Relaxed structures from a DFT study of Ta on Au's site at the intrinsic stacking fault on (111) in Au (Fm-3m)

They can include metastable forms and reference structures, such as a clean host or a free molecule. Learned potentials proposed many of the starting structures, and made any amorphous part.

A guest at one site (Au131Ta), relaxed in r2SCAN:
132
Lattice="8.7494 -5.0515 0 0 10.1029 0 0 0 26.2413" pbc="T T T"
Au 5.834 -3.368 2.359
Au 1.458 -0.842 2.366
Au 4.371 -0.84 2.356
Au 7.292 -0.843 2.359
Au 0 1.684 2.366
Au 2.917 1.684 2.366
Au 5.832 1.684 2.359
Au 1.458 4.205 2.356
Au 4.374 4.209 2.359
Au 7.295 4.212 2.356
Au 0 6.737 2.359
Au 2.916 6.737 2.359
Au 7.291 -4.209 4.745
Au 5.83 -1.682 4.735
Au 8.748 -1.684 4.745
Au 1.458 0.842 4.745
Au 4.375 0.843 4.745
Au 7.291 0.842 4.737
Au 2.917 3.367 4.745
Au 5.835 3.369 4.735
Au 1.458 5.89 4.735
Au 4.375 5.893 4.737
Au 0.001 8.418 4.745
Au 2.916 8.418 4.745
Au 7.296 -2.528 7.132
Au 0 0 7.128
Au 2.916 0 7.128
Au 5.834 0.001 7.117
Au 8.748 0.001 7.117
Au 1.458 2.525 7.128
Au 4.37 2.523 7.132
Au 7.291 2.524 7.117
Au 2.918 5.052 7.117
Au 5.832 5.052 7.117
Au 1.458 7.582 7.132
Au 4.374 7.576 7.117
Au 4.403 -0.858 9.488
Au 1.458 -0.813 9.544
Au 7.3 -0.844 9.507
Au 0.025 1.669 9.544
Au 2.891 1.669 9.544
Au 5.826 1.677 9.507
Au 8.747 1.693 9.507
Au 1.458 4.243 9.488
Au 4.366 4.207 9.507
Au 7.263 4.193 9.488
Au 2.919 6.744 9.507
Au 5.839 6.729 9.507
Au 7.338 -4.221 11.897
Au 5.844 -1.69 11.897
Au 2.903 -1.638 11.897
Ta 1.458 0.842 11.897
Au 4.328 0.831 11.897
Au 7.291 0.842 11.897
Au 0.033 3.333 11.897
Au 2.883 3.333 11.897
Au 5.821 3.361 11.897
Au 1.458 5.907 11.897
Au 4.375 5.893 11.897
Au 0.014 8.465 11.897
Au 5.842 -3.374 14.3
Au 4.405 -0.859 14.321
Au 1.458 -0.806 14.26
Au 7.301 -0.847 14.3
Au 0.031 1.666 14.26
Au 2.885 1.666 14.26
Au 5.824 1.677 14.3
Au 1.458 4.245 14.321
Au 4.365 4.205 14.3
Au 7.261 4.192 14.321
Au -0.001 6.747 14.3
Au 2.917 6.747 14.3
Au 7.293 -4.203 16.692
Au 5.831 -1.683 16.698
Au 8.745 -1.689 16.692
Au 1.458 0.842 16.698
Au 4.373 0.848 16.692
Au 7.291 0.842 16.689
Au 2.921 3.363 16.692
Au 5.834 3.369 16.698
Au 1.458 5.892 16.698
Au 4.375 5.893 16.689
Au 0.007 8.417 16.692
Au 2.91 8.417 16.692
Au 4.38 -2.528 19.077
Au 7.292 -2.526 19.077
Au 2.918 -0.001 19.072
Au 5.838 -0.004 19.077
Au 1.458 2.528 19.072
Au 4.374 2.525 19.077
Au 7.286 2.523 19.077
Au 5.828 5.048 19.077
Au 0.001 5.057 19.077
Au 2.916 5.057 19.077
Au 8.747 5.05 19.072
Au 1.458 7.578 19.077
Au 8.748 -3.367 21.454
Au 4.373 -0.841 21.452
Au 7.296 -0.842 21.459
Au 2.918 1.685 21.454
Au 5.831 1.68 21.459
Au 8.747 1.688 21.459
Au 1.458 4.208 21.452
Au 4.37 4.21 21.459
Au 7.292 4.21 21.452
Au 2.919 6.739 21.459
Au 5.835 6.731 21.459
Au 1.458 9.26 21.454
Au 2.918 -1.681 23.841
Au 5.834 -1.684 23.834
Au 1.458 0.842 23.829
Au 4.373 0.839 23.841
Au 7.291 0.842 23.84
Au 0.003 3.367 23.841
Au 2.913 3.367 23.841
Au 5.832 3.367 23.834
Au 8.748 3.371 23.841
Au 1.458 5.894 23.834
Au 4.375 5.893 23.84
Au 7.293 5.891 23.841
Au 4.376 -2.525 26.22
Au 7.293 -2.527 26.217
Au 0.004 0.002 26.221
Au 2.912 0.002 26.221
Au 5.833 -0.002 26.22
Au 1.458 2.521 26.221
Au 4.373 2.525 26.217
Au 7.29 2.526 26.22
Au 5.832 5.05 26.22
Au 0.001 5.053 26.22
Au 2.915 5.053 26.22
Au 1.458 7.579 26.217

A guest at one site (Au131Ta), relaxed in r2SCAN:
132
Lattice="8.7494 -5.0515 0 0 10.1029 0 0 0 26.2413" pbc="T T T"
Au 5.833 -3.368 2.349
Au 0 6.735 2.349
Au 1.459 -0.842 2.366
Au 4.374 -0.842 2.366
Au 7.289 -0.841 2.351
Au 0.001 1.685 2.366
Au 2.916 1.684 2.368
Au 5.832 1.685 2.366
Au 1.458 4.208 2.366
Au 4.375 4.208 2.366
Au 7.293 4.211 2.351
Au 2.916 6.733 2.351
Au 5.835 -1.688 4.732
Au 7.296 0.843 4.732
Au 8.748 3.363 4.732
Au 1.455 5.897 4.732
Au 4.378 5.897 4.732
Au 7.286 5.894 4.732
Au 2.916 -1.678 4.752
Au 1.459 0.842 4.753
Au 4.374 0.842 4.753
Au 0.005 3.365 4.752
Au 2.916 3.367 4.753
Au 5.828 3.365 4.752
Au 4.38 -2.512 7.128
Au 7.301 -2.537 7.128
Au 5.869 -0.021 7.098
Au 7.282 2.515 7.128
Au 0.014 5.049 7.128
Au 5.819 5.049 7.128
Au 8.713 5.031 7.098
Au 2.916 5.093 7.098
Au 1.453 7.591 7.128
Au 2.916 0.028 7.166
Au 1.482 2.512 7.166
Au 4.351 2.512 7.166
Au 5.833 -3.368 9.504
Au 1.481 -0.802 9.506
Au 4.352 -0.802 9.506
Au 7.293 -0.843 9.505
Au 0.046 1.683 9.506
Ta 2.916 1.684 9.507
Au 5.787 1.683 9.506
Au 1.482 4.17 9.506
Au 4.351 4.17 9.506
Au 7.29 4.209 9.505
Au 0 6.735 9.504
Au 2.916 6.737 9.505
Au 7.304 -4.197 11.892
Au 5.815 -1.679 11.892
Au 8.709 -1.661 11.924
Au 1.487 0.859 11.855
Au 4.346 0.859 11.855
Au 7.278 0.854 11.892
Au 2.916 3.334 11.855
Au 5.873 3.391 11.924
Au 1.454 5.876 11.892
Au 4.379 5.876 11.892
Au 0.018 8.424 11.892
Au 2.916 8.373 11.924
Au 5.833 -3.368 14.299
Au 1.456 -0.839 14.3
Au 4.377 -0.839 14.3
Au 7.285 -0.838 14.307
Au 0.002 1.681 14.3
Au 2.916 1.684 14.299
Au 5.831 1.681 14.3
Au 1.462 4.21 14.3
Au 4.371 4.21 14.3
Au 7.298 4.213 14.307
Au 0 6.735 14.299
Au 2.916 6.728 14.307
Au 5.835 -1.687 16.699
Au 8.746 -1.682 16.689
Au 1.458 0.842 16.69
Au 4.375 0.842 16.69
Au 7.295 0.841 16.699
Au 2.916 3.368 16.69
Au 5.836 3.369 16.689
Au 8.747 3.365 16.699
Au 1.457 5.897 16.699
Au 4.376 5.897 16.699
Au 7.287 5.893 16.699
Au 2.916 8.415 16.689
Au 4.376 -2.521 19.08
Au 7.294 -2.529 19.08
Au 0 0 19.071
Au 2.916 -0.001 19.068
Au 5.833 0 19.071
Au 1.457 2.526 19.068
Au 4.376 2.526 19.068
Au 7.288 2.523 19.08
Au 0.004 5.05 19.08
Au 2.916 5.051 19.071
Au 5.829 5.05 19.08
Au 1.457 7.581 19.08
Au 2.916 1.684 21.444
Au 5.833 -3.368 21.459
Au 1.458 -0.838 21.458
Au 4.375 -0.838 21.458
Au 7.291 -0.842 21.454
Au 0.003 1.681 21.458
Au 5.829 1.681 21.458
Au 1.462 4.208 21.458
Au 4.371 4.208 21.458
Au 7.291 4.21 21.454
Au 0 6.735 21.459
Au 2.916 6.735 21.454
Au 2.916 -1.682 23.834
Au 5.834 -1.683 23.838
Au 1.464 0.845 23.84
Au 4.369 0.845 23.84
Au 7.291 0.84 23.838
Au 0.002 3.367 23.834
Au 2.916 3.361 23.84
Au 5.831 3.367 23.834
Au 8.748 3.368 23.838
Au 1.46 5.894 23.838
Au 4.373 5.894 23.838
Au 7.291 5.892 23.838
Au 4.374 -2.523 26.217
Au 7.294 -2.527 26.217
Au 0.004 0.002 26.216
Au 2.916 0 26.228
Au 5.829 0.002 26.216
Au 1.458 2.526 26.228
Au 4.375 2.526 26.228
Au 7.288 2.525 26.217
Au 0.002 5.049 26.217
Au 2.916 5.047 26.216
Au 5.831 5.049 26.217
Au 1.459 7.58 26.217

A guest at one site (Au131Ta), relaxed in r2SCAN:
132
Lattice="8.7494 -5.0515 0 0 10.1029 0 0 0 26.2413" pbc="T T T"
Au 4.38 -0.842 2.35
Au 7.288 -0.838 2.35
Au 5.831 1.679 2.35
Au 1.461 4.214 2.35
Au 4.37 4.21 2.35
Au 2.919 6.731 2.35
Au 5.837 -3.37 2.37
Au 1.457 -0.841 2.372
Au 0 1.683 2.372
Au 2.912 1.681 2.37
Au 7.292 4.21 2.372
Au 0 6.74 2.37
Au 2.953 -1.705 4.716
Au 5.847 -1.686 4.746
Au 4.365 0.83 4.746
Au 7.286 0.856 4.746
Au 5.796 3.346 4.716
Au 0 3.41 4.716
Au 2.902 3.365 4.746
Au 1.463 5.907 4.746
Au 4.384 5.882 4.746
Au 7.315 -4.223 4.784
Au 1.435 0.828 4.784
Au 0 8.446 4.784
Au 7.314 -2.565 7.123
Au 4.375 -2.526 7.124
Ta 0 0 7.125
Au 2.871 0 7.123
Au 5.833 0 7.123
Au 1.435 2.487 7.123
Au 4.374 2.526 7.124
Au 7.314 2.565 7.123
Au 0 5.052 7.124
Au 2.916 5.051 7.123
Au 5.878 5.051 7.123
Au 1.436 7.617 7.123
Au 5.797 -3.347 9.532
Au 7.286 -0.855 9.5
Au 1.435 -0.829 9.463
Au 4.366 -0.831 9.5
Au 0 1.657 9.463
Au 2.952 1.704 9.532
Au 5.847 1.686 9.5
Au 1.464 4.196 9.5
Au 4.383 4.221 9.5
Au 7.314 4.223 9.463
Au 0 6.694 9.532
Au 2.902 6.737 9.5
Au 7.293 -4.211 11.888
Au 2.91 -1.68 11.884
Au 5.83 -1.68 11.907
Au 1.456 0.841 11.888
Au 4.379 0.843 11.907
Au 7.29 0.838 11.907
Au 0 3.36 11.884
Au 2.92 3.371 11.907
Au 5.84 3.371 11.884
Au 1.46 5.889 11.907
Au 4.37 5.894 11.907
Au 0 8.422 11.888
Au 5.832 -3.367 14.305
Au 1.459 -0.842 14.296
Au 4.376 -0.844 14.305
Au 7.292 -0.839 14.305
Au 0 1.684 14.296
Au 2.917 1.684 14.305
Au 5.83 1.684 14.305
Au 1.457 4.212 14.305
Au 4.373 4.207 14.305
Au 7.291 4.209 14.296
Au 0 6.735 14.305
Au 2.919 6.735 14.305
Au 7.29 -4.209 16.689
Au 2.916 -1.683 16.689
Au 5.837 -1.684 16.699
Au 1.459 0.842 16.689
Au 4.373 0.839 16.699
Au 7.289 0.845 16.699
Au 0 3.367 16.689
Au 2.913 3.367 16.699
Au 5.834 3.368 16.689
Au 1.46 5.897 16.699
Au 4.377 5.89 16.699
Au 0 8.418 16.689
Au 4.375 -2.526 19.072
Au 7.295 -2.527 19.077
Au 0 0 19.063
Au 2.913 -0.003 19.077
Au 5.833 0 19.078
Au 1.454 2.525 19.077
Au 4.375 2.526 19.072
Au 7.29 2.53 19.077
Au 5.836 5.048 19.077
Au 0 5.052 19.072
Au 2.916 5.051 19.078
Au 1.459 7.581 19.077
Au 5.835 -3.369 21.452
Au 1.453 -0.839 21.459
Au 4.375 -0.844 21.457
Au 7.293 -0.841 21.457
Au 0 1.677 21.459
Au 2.915 1.683 21.452
Au 5.831 1.685 21.457
Au 1.457 4.21 21.457
Au 4.375 4.208 21.457
Au 7.297 4.213 21.459
Au 0 6.737 21.452
Au 2.918 6.736 21.457
Au 7.291 -4.209 23.846
Au 2.912 -1.682 23.834
Au 5.835 -1.686 23.835
Au 1.458 0.842 23.846
Au 4.372 0.841 23.835
Au 7.292 0.845 23.835
Au 0 3.363 23.834
Au 2.914 3.365 23.835
Au 5.837 3.37 23.834
Au 1.458 5.897 23.835
Au 4.378 5.892 23.835
Au 0 8.419 23.846
Au 4.373 -2.525 26.21
Au 7.291 -2.527 26.226
Au 0 0 26.228
Au 2.916 0.001 26.226
Au 5.833 0 26.207
Au 1.458 2.525 26.226
Au 4.376 2.527 26.21
Au 7.292 2.526 26.226
Au 0 5.049 26.21
Au 2.916 5.051 26.207
Au 5.834 5.052 26.226
Au 1.457 7.578 26.226

A guest at one site (Au131Ta), relaxed in r2SCAN:
132
Lattice="8.7494 -5.0515 0 0 10.1029 0 0 0 26.2413" pbc="T T T"
Au 2.916 0.027 0.02
Au 1.482 2.512 0.02
Au 4.351 2.512 0.02
Au 5.833 -3.368 2.36
Au 1.481 -0.803 2.36
Au 4.352 -0.803 2.36
Au 7.291 -0.842 2.361
Au 0.045 1.684 2.36
Ta 2.916 1.684 2.361
Au 5.788 1.684 2.36
Au 1.481 4.17 2.36
Au 4.352 4.17 2.36
Au 7.291 4.21 2.361
Au 0 6.735 2.36
Au 2.916 6.735 2.361
Au 7.3 -4.198 4.738
Au 5.819 -1.682 4.738
Au 1.482 0.855 4.7
Au 4.351 0.855 4.7
Au 7.282 0.853 4.738
Au 2.916 3.341 4.7
Au 1.453 5.88 4.738
Au 4.38 5.88 4.738
Au 0.014 8.421 4.738
Au 8.713 -1.663 4.768
Au 5.869 3.389 4.768
Au 2.916 8.377 4.768
Au 7.286 -2.526 7.133
Au 0.004 0.003 7.114
Au 2.916 0.001 7.112
Au 5.828 0.003 7.114
Au 8.748 0.005 7.133
Au 1.459 2.525 7.112
Au 4.374 2.525 7.112
Au 7.296 2.525 7.133
Au 2.916 5.046 7.114
Au 5.835 5.056 7.133
Au 1.455 7.573 7.133
Au 4.378 7.573 7.133
Au 5.833 -3.368 9.516
Au 1.458 -0.84 9.499
Au 4.375 -0.84 9.499
Au 7.293 -0.843 9.513
Au 0.001 1.683 9.499
Au 2.916 1.684 9.497
Au 5.832 1.683 9.499
Au 1.46 4.209 9.499
Au 4.373 4.209 9.499
Au 7.289 4.208 9.513
Au 0 6.735 9.516
Au 2.916 6.738 9.513
Au 7.293 -4.21 11.899
Au 2.916 -1.678 11.899
Au 5.832 -1.682 11.899
Au 1.458 0.842 11.89
Au 4.375 0.842 11.89
Au 7.29 0.842 11.899
Au 0.005 3.365 11.899
Au 2.916 3.368 11.89
Au 5.828 3.365 11.899
Au 1.459 5.892 11.899
Au 4.374 5.892 11.899
Au 0.001 8.421 11.899
Au 5.833 -3.368 14.304
Au 1.457 -0.838 14.304
Au 4.376 -0.838 14.304
Au 7.293 -0.843 14.299
Au 0.002 1.681 14.304
Au 2.916 1.684 14.292
Au 5.831 1.681 14.304
Au 1.462 4.209 14.304
Au 4.371 4.209 14.304
Au 7.289 4.208 14.299
Au 0 6.735 14.304
Au 2.916 6.737 14.299
Au 2.916 -1.681 16.69
Au 5.835 -1.683 16.694
Au 1.464 0.845 16.697
Au 4.369 0.845 16.697
Au 7.291 0.84 16.694
Au 0.003 3.366 16.69
Au 2.916 3.362 16.697
Au 5.83 3.366 16.69
Au 8.747 3.368 16.694
Au 1.46 5.895 16.694
Au 4.373 5.895 16.694
Au 7.291 5.891 16.694
Au 4.374 -2.522 19.072
Au 7.294 -2.527 19.072
Au 0.004 0.002 19.071
Au 2.916 0 19.083
Au 5.829 0.002 19.071
Au 1.458 2.526 19.083
Au 4.375 2.526 19.083
Au 7.288 2.525 19.072
Au 0.003 5.049 19.072
Au 2.916 5.047 19.071
Au 5.83 5.049 19.072
Au 1.459 7.58 19.072
Au 5.833 -3.368 21.444
Au 7.289 -0.841 21.447
Au 7.293 4.211 21.447
Au 0 6.735 21.444
Au 2.916 6.733 21.447
Au 1.459 -0.842 21.462
Au 4.374 -0.842 21.462
Au 0.001 1.685 21.462
Au 2.916 1.684 21.465
Au 5.832 1.685 21.462
Au 1.458 4.209 21.462
Au 4.375 4.209 21.462
Au 2.916 -1.679 23.848
Au 5.835 -1.689 23.828
Au 1.459 0.842 23.85
Au 4.374 0.842 23.85
Au 7.296 0.842 23.828
Au 0.004 3.365 23.848
Au 2.916 3.367 23.85
Au 5.829 3.365 23.848
Au 8.747 3.363 23.828
Au 1.455 5.898 23.828
Au 4.378 5.898 23.828
Au 7.286 5.894 23.828
Au 4.38 -2.512 26.224
Au 7.3 -2.537 26.224
Au 5.869 -0.021 26.194
Au 7.282 2.514 26.224
Au 0.014 5.049 26.224
Au 5.818 5.049 26.224
Au 8.713 5.03 26.194
Au 2.916 5.094 26.194
Au 1.453 7.591 26.224

A guest at one site (Au131Ta), relaxed in r2SCAN:
132
Lattice="8.7494 -5.0515 0 0 10.1029 0 0 0 26.2413" pbc="T T T"
Au 1.435 -0.828 2.319
Au 0 1.657 2.319
Au 7.315 4.223 2.319
Au 5.797 -3.347 2.386
Au 7.286 -0.856 2.356
Au 4.365 -0.831 2.356
Au 2.953 1.705 2.386
Au 5.847 1.686 2.356
Au 1.463 4.196 2.356
Au 4.384 4.221 2.356
Au 0 6.693 2.386
Au 2.902 6.738 2.356
Au 7.292 -4.21 4.73
Au 2.912 -1.681 4.732
Au 1.458 0.842 4.73
Au 0 3.363 4.732
Au 5.837 3.37 4.732
Au 0 8.42 4.73
Au 5.831 -1.679 4.752
Au 4.38 0.841 4.752
Au 7.288 0.838 4.752
Au 2.918 3.372 4.752
Au 1.461 5.889 4.752
Au 4.37 5.893 4.752
Au 4.377 -2.527 7.132
Au 7.292 -2.526 7.118
Au 0 0 7.115
Au 2.915 -0.001 7.118
Au 5.833 0 7.135
Au 1.457 2.525 7.118
Au 4.373 2.525 7.132
Au 7.291 2.527 7.118
Au 0 5.054 7.132
Au 2.916 5.051 7.135
Au 5.834 5.051 7.118
Au 1.458 7.578 7.118
Au 5.837 -3.37 9.509
Au 1.458 -0.842 9.497
Au 4.372 -0.841 9.507
Au 7.292 -0.845 9.507
Au 0 1.684 9.497
Au 2.913 1.682 9.509
Au 5.835 1.686 9.507
Au 1.458 4.207 9.507
Au 4.377 4.211 9.507
Au 7.291 4.21 9.497
Au 0 6.74 9.509
Au 2.914 6.737 9.507
Au 7.295 -4.212 11.895
Au 2.915 -1.683 11.898
Au 5.832 -1.685 11.897
Au 1.454 0.839 11.895
Au 4.375 0.843 11.897
Au 7.292 0.841 11.897
Au 0 3.366 11.898
Au 2.917 3.367 11.897
Au 5.835 3.369 11.898
Au 1.457 5.893 11.897
Au 4.375 5.894 11.897
Au 0 8.424 11.895
Au 5.835 -3.369 14.3
Au 1.454 -0.839 14.303
Au 4.375 -0.843 14.302
Au 7.292 -0.841 14.302
Au 0 1.679 14.303
Au 2.915 1.683 14.3
Au 5.832 1.685 14.302
Au 1.457 4.21 14.302
Au 4.375 4.208 14.302
Au 7.295 4.212 14.303
Au 0 6.737 14.3
Au 2.917 6.736 14.302
Au 7.291 -4.21 16.701
Au 2.913 -1.682 16.69
Au 5.835 -1.686 16.692
Au 1.458 0.842 16.701
Au 4.372 0.841 16.692
Au 7.292 0.845 16.692
Au 0 3.363 16.69
Au 2.914 3.366 16.692
Au 5.837 3.37 16.69
Au 1.458 5.896 16.692
Au 4.377 5.892 16.692
Au 0 8.419 16.701
Au 4.373 -2.525 19.066
Au 7.291 -2.527 19.081
Au 0 0 19.083
Au 2.915 0.001 19.081
Au 5.833 0 19.063
Au 1.458 2.525 19.081
Au 4.377 2.527 19.066
Au 7.292 2.526 19.081
Au 0 5.049 19.066
Au 2.916 5.051 19.063
Au 5.834 5.052 19.081
Au 1.457 7.578 19.081
Au 4.38 -0.841 21.446
Au 7.288 -0.838 21.446
Au 5.831 1.679 21.446
Au 1.461 4.214 21.446
Au 4.37 4.21 21.446
Au 2.918 6.731 21.446
Au 5.837 -3.37 21.466
Au 1.458 -0.842 21.468
Au 0 1.683 21.468
Au 2.912 1.681 21.466
Au 7.292 4.21 21.468
Au 0 6.74 21.466
Au 2.953 -1.705 23.812
Au 5.847 -1.686 23.842
Au 4.365 0.831 23.842
Au 7.286 0.856 23.842
Au 5.797 3.347 23.812
Au 0 3.41 23.812
Au 2.902 3.365 23.842
Au 1.463 5.907 23.842
Au 4.384 5.882 23.842
Au 7.315 -4.223 23.88
Au 1.435 0.828 23.88
Au 0 8.446 23.88
Au 7.314 -2.565 26.22
Au 4.375 -2.526 26.22
Ta 0 0 26.22
Au 2.871 0 26.22
Au 5.833 0 26.22
Au 1.436 2.487 26.22
Au 4.375 2.526 26.22
Au 7.314 2.565 26.22
Au 0 5.051 26.22
Au 2.916 5.051 26.22
Au 5.878 5.051 26.22
Au 1.436 7.616 26.22
